Relaxed crystal structures

CdZnTe2 (P-4m2), relaxed in r2SCAN+rVV10:
{"group": "P-4m2", "cell": {"a": 4.436, "c": 6.346}, "sites": [["Cd", "1a", 0, 0, 0], ["Zn", "1c", 0.5, 0.5, 0.5], ["Te", "2g", 0, 0.5, 0.2705]]}

Zn4SeS3 (I-42m), relaxed in r2SCAN+rVV10:
{"group": "I-42m", "cell": {"a": 5.436, "c": 10.867}, "sites": [["Se", "2a", 0, 0, 0], ["S", "2b", 0, 0, 0.5], ["S", "4d", 0, 0.5, 0.25], ["Zn", "8i", 0.2582, 0.2582, 0.1283]]}

ZnBe2S3 (Cmc21), relaxed in r2SCAN+rVV10:
{"group": "Cmc2_1", "cell": {"a": 10.633, "b": 6.143, "c": 5.826}, "sites": [["Be", "8b", 0.1701, 0.3373, 0], ["Zn", "4a", 0, 0.1734, 0.5008], ["S", "8b", 0.1794, 0.3452, 0.3642], ["S", "4a", 0, 0.1916, 0.8976]]}
